Relaxed structures: Pna21 BeSiN2(100) on Pbcn AlTaO4(001)

2 cells of BeSiN2(100) on 1 of AlTaO4(001), with [001] along [100]; the film is strained by −1.9% and −4.5% in the plane and +1.3% along its normal. The learned potential PET-MAD placed the film on the substrate, for up to three pairs of terminations. DFT then relaxed up to 6 Å on each side of the interface, with the rest of the substrate held and the rest of the film rigid, and the same atoms of each slab alone.

The interface (16 Al, 28 Be, 56 N, 64 O, 28 Si and 16 Ta atoms), relaxed in r2SCAN+rVV10:
208
Lattice="4.4625 0 0 0 11.259 0 0 0 50.4" pbc="T T F"
O 1.744 3.396 7.316
O 0.492 9.025 7.316
O 1.119 0.545 7.454
O 1.109 6.174 7.455
Ta 2.061 1.855 8.333
Al 2.145 4.87 8.265
Ta 0.169 7.485 8.333
Al 0.086 10.501 8.264
O 3.493 0.641 8.942
O 3.2 6.27 8.942
O 3.365 3.549 9.107
O 3.328 9.179 9.104
O 1.209 4.95 9.849
O 1.023 10.581 9.847
O 1.022 2.076 9.878
O 1.209 7.707 9.878
Al 4.437 0.712 10.629
Al 2.254 6.342 10.63
Ta 4.416 3.757 10.679
Ta 2.278 9.386 10.678
O 3.459 2.095 11.437
O 3.236 7.724 11.437
O 3.277 5.021 11.488
O 3.417 10.649 11.488
O 1.04 0.651 12.206
O 1.25 3.51 12.238
O 1.191 6.28 12.207
O 0.983 9.14 12.239
Ta 2.231 1.894 13.039
Al 2.231 4.899 13.039
Ta 0 7.524 13.039
Al 0 10.529 13.039
O 3.242 3.522 13.839
O 3.452 9.151 13.839
O 3.424 0.643 13.863
O 3.27 6.272 13.863
O 1.01 2.108 14.613
O 1.193 4.987 14.589
O 1.221 7.738 14.613
O 1.039 10.616 14.589
Al 0 0.73 15.413
Ta 0 3.735 15.413
Al 2.231 6.36 15.413
Ta 2.231 9.365 15.413
O 3.452 2.108 16.213
O 3.27 4.987 16.237
O 3.242 7.738 16.213
O 3.424 10.616 16.237
O 1.039 0.643 16.963
O 1.221 3.522 16.988
O 1.193 6.272 16.963
O 1.01 9.151 16.988
Ta 2.231 1.894 17.788
Al 2.231 4.899 17.788
Ta 0 7.524 17.788
Al 0 10.529 17.788
O 3.424 0.643 18.612
O 3.242 3.522 18.587
O 3.27 6.272 18.612
O 3.452 9.151 18.587
O 1.193 4.987 19.338
O 1.039 10.616 19.338
O 1.01 2.108 19.362
O 1.221 7.738 19.362
Al 0 0.73 20.162
Ta 0 3.735 20.162
Al 2.231 6.36 20.162
Ta 2.231 9.365 20.162
O 3.244 7.737 20.95
O 3.444 2.105 20.96
O 3.264 4.978 20.968
O 3.427 10.606 20.978
O 1.039 0.661 21.734
O 1.205 3.516 21.748
O 1.19 6.281 21.729
O 1.021 9.15 21.747
Al 2.244 4.861 22.513
Ta 4.436 7.551 22.532
Al 4.454 10.518 22.53
Ta 2.269 1.919 22.562
O 3.437 0.627 23.34
O 3.261 6.244 23.299
O 3.452 9.13 23.35
O 3.237 3.498 23.356
O 1.162 4.992 24.108
O 1.055 10.64 24.102
O 1.046 2.111 24.215
O 1.175 7.727 24.171
Al 2.244 6.317 24.788
Al 4.462 0.676 24.874
Ta 2.125 9.36 25
Ta 0.127 3.742 25.059
O 3.199 4.899 25.628
O 3.503 1.954 25.692
O 3.186 7.581 25.662
O 3.481 10.527 25.653
N 1.06 4.177 26.901
N 1.38 9.77 26.89
N 1.199 1.442 27.18
Si 2.871 1.578 27.185
Be 2.76 4.419 27.17
N 1.235 7.041 27.233
Si 2.922 7.208 27.261
Be 3.026 10.067 27.255
Be 0.641 5.673 27.932
Si 0.758 8.518 27.931
Be 0.716 0.091 27.968
N 3.484 0.181 28.036
Si 0.639 2.885 27.972
N 3.372 2.98 28.03
N 3.426 5.757 28.03
N 3.517 8.614 28.044
N 1.185 2.924 29.627
N 1.246 8.564 29.621
N 1.225 0.077 29.658
Si 2.939 0.127 29.675
Be 2.882 2.937 29.689
N 1.191 5.696 29.664
Si 2.905 5.744 29.675
Be 2.94 8.568 29.697
Be 0.679 1.515 30.492
N 3.443 1.52 30.532
Si 0.677 4.305 30.526
N 3.425 4.341 30.522
Be 0.685 7.145 30.476
N 3.448 7.138 30.528
Si 0.709 9.932 30.516
N 3.455 9.978 30.518
N 1.208 1.521 32.19
Si 2.923 1.504 32.17
N 1.214 4.316 32.168
Be 2.911 4.331 32.194
Si 2.923 7.133 32.17
N 1.208 7.15 32.19
N 1.214 9.945 32.168
Be 2.911 9.96 32.194
Be 0.679 0.097 33.016
N 3.444 0.113 33.042
Si 0.691 2.926 33.042
N 3.439 2.908 33.021
Be 0.679 5.726 33.016
N 3.444 5.742 33.042
N 3.439 8.537 33.021
Si 0.691 8.556 33.042
N 1.206 0.094 34.706
Si 2.921 0.111 34.687
N 1.215 2.927 34.686
Be 2.913 2.912 34.712
N 1.206 5.724 34.706
Si 2.921 5.74 34.687
Be 2.913 8.542 34.712
N 1.215 8.556 34.686
Be 0.678 1.517 35.534
N 3.44 4.337 35.539
Be 0.678 7.146 35.534
N 3.44 9.966 35.539
N 3.443 1.501 35.559
Si 0.692 4.317 35.557
N 3.443 7.13 35.559
Si 0.692 9.947 35.557
N 1.208 1.521 37.224
Si 2.923 1.504 37.204
N 1.214 4.316 37.203
Be 2.911 4.331 37.229
Si 2.923 7.133 37.204
N 1.208 7.15 37.224
N 1.214 9.945 37.203
Be 2.911 9.96 37.229
Be 0.679 0.097 38.05
N 3.444 0.113 38.076
Si 0.691 2.926 38.076
N 3.439 2.908 38.056
Be 0.679 5.726 38.05
N 3.444 5.742 38.076
N 3.439 8.537 38.056
Si 0.691 8.556 38.076
N 1.218 0.103 39.732
Si 2.939 0.116 39.726
N 1.217 2.92 39.72
N 1.218 5.733 39.732
Si 2.939 5.746 39.726
N 1.217 8.549 39.72
Be 2.917 2.904 39.759
Be 2.917 8.534 39.759
Be 0.655 1.506 40.496
Si 0.683 4.327 40.538
N 3.447 4.322 40.537
Be 0.655 7.135 40.496
Si 0.683 9.957 40.538
N 3.447 9.951 40.537
N 3.435 1.504 40.615
N 3.435 7.133 40.615
N 1.227 4.319 42.214
N 1.227 9.949 42.214
Si 2.952 1.41 42.337
N 1.227 1.482 42.315
Si 2.952 7.039 42.337
N 1.227 7.111 42.315
Be 2.91 4.36 42.4
Be 2.91 9.99 42.4
Be 0.525 0.075 42.835
Si 0.562 2.917 42.837
Be 0.525 5.705 42.835
Si 0.562 8.546 42.837
N 3.47 0.053 43.113
N 3.418 2.897 43.088
N 3.47 5.683 43.113
N 3.418 8.526 43.088

The strained slab of Pna21 BeSiN2(100) alone (28 Be, 56 N and 28 Si atoms), relaxed in r2SCAN+rVV10:
112
Lattice="4.4625 0 0 0 11.259 0 0 0 30.24" pbc="T T F"
N 1.185 1.521 7.143
N 1.235 4.365 7.12
N 1.185 7.15 7.143
N 1.235 9.995 7.12
Si 2.793 1.501 7.383
Be 2.757 4.345 7.387
Si 2.793 7.13 7.383
Be 2.757 9.974 7.387
Be 0.679 0.062 7.845
Be 0.679 5.691 7.845
N 3.447 2.931 7.936
Si 0.71 3.007 7.887
Si 0.71 8.636 7.887
N 3.447 8.561 7.936
N 3.454 0.101 8.017
N 3.454 5.73 8.017
N 1.191 2.914 9.619
N 1.191 8.544 9.619
N 1.204 0.099 9.697
Si 2.905 0.1 9.694
Be 2.875 2.911 9.718
N 1.204 5.728 9.697
Si 2.905 5.729 9.694
Be 2.875 8.541 9.718
Be 0.675 1.52 10.479
N 3.436 1.505 10.523
Si 0.697 4.302 10.507
N 3.435 4.318 10.504
Be 0.675 7.149 10.479
N 3.436 7.134 10.523
Si 0.696 9.932 10.507
N 3.435 9.947 10.504
N 1.197 1.515 12.188
Si 2.912 1.497 12.168
N 1.203 4.309 12.166
Be 2.9 4.324 12.193
N 1.197 7.144 12.188
Si 2.912 7.127 12.168
N 1.203 9.939 12.166
Be 2.9 9.954 12.193
Be 0.668 0.091 13.014
N 3.433 0.106 13.04
Si 0.68 2.92 13.04
N 3.427 2.902 13.02
Be 0.668 5.72 13.014
N 3.433 5.736 13.04
Si 0.68 8.549 13.04
N 3.427 8.531 13.02
N 1.195 0.088 14.704
Si 2.91 0.104 14.685
N 1.204 2.921 14.684
Be 2.901 2.906 14.71
N 1.195 5.718 14.704
Si 2.91 5.734 14.685
Be 2.901 8.536 14.71
N 1.204 8.55 14.684
Be 0.667 1.511 15.532
N 3.429 4.33 15.537
Be 0.667 7.14 15.532
N 3.429 9.96 15.537
N 3.432 1.495 15.558
Si 0.681 4.311 15.555
N 3.432 7.124 15.558
Si 0.681 9.941 15.555
N 1.197 1.515 17.223
Si 2.912 1.497 17.203
N 1.203 4.309 17.201
Be 2.9 4.324 17.227
N 1.197 7.144 17.223
Si 2.912 7.127 17.203
N 1.203 9.939 17.201
Be 2.9 9.954 17.227
Be 0.668 0.091 18.048
Be 0.668 5.72 18.048
N 3.433 0.106 18.075
Si 0.68 2.92 18.074
N 3.427 2.902 18.054
N 3.433 5.736 18.075
Si 0.68 8.549 18.074
N 3.427 8.531 18.054
N 1.207 0.097 19.73
Si 2.928 0.11 19.724
N 1.206 2.913 19.718
N 1.207 5.727 19.73
Si 2.928 5.74 19.724
N 1.206 8.543 19.718
Be 2.906 2.898 19.757
Be 2.906 8.527 19.757
Be 0.643 1.499 20.494
Si 0.671 4.321 20.536
N 3.436 4.316 20.535
Be 0.643 7.129 20.494
N 3.436 9.945 20.535
Si 0.671 9.95 20.536
N 3.424 1.498 20.614
N 3.424 7.127 20.614
N 1.216 4.313 22.212
N 1.216 9.943 22.212
Si 2.941 1.403 22.335
N 1.216 1.476 22.314
Si 2.941 7.033 22.335
N 1.216 7.105 22.314
Be 2.898 4.354 22.398
Be 2.898 9.984 22.398
Be 0.514 0.069 22.834
Si 0.551 2.91 22.835
Be 0.514 5.698 22.834
Si 0.551 8.54 22.835
N 3.459 0.047 23.112
N 3.407 2.89 23.087
N 3.459 5.677 23.112
N 3.407 8.52 23.087
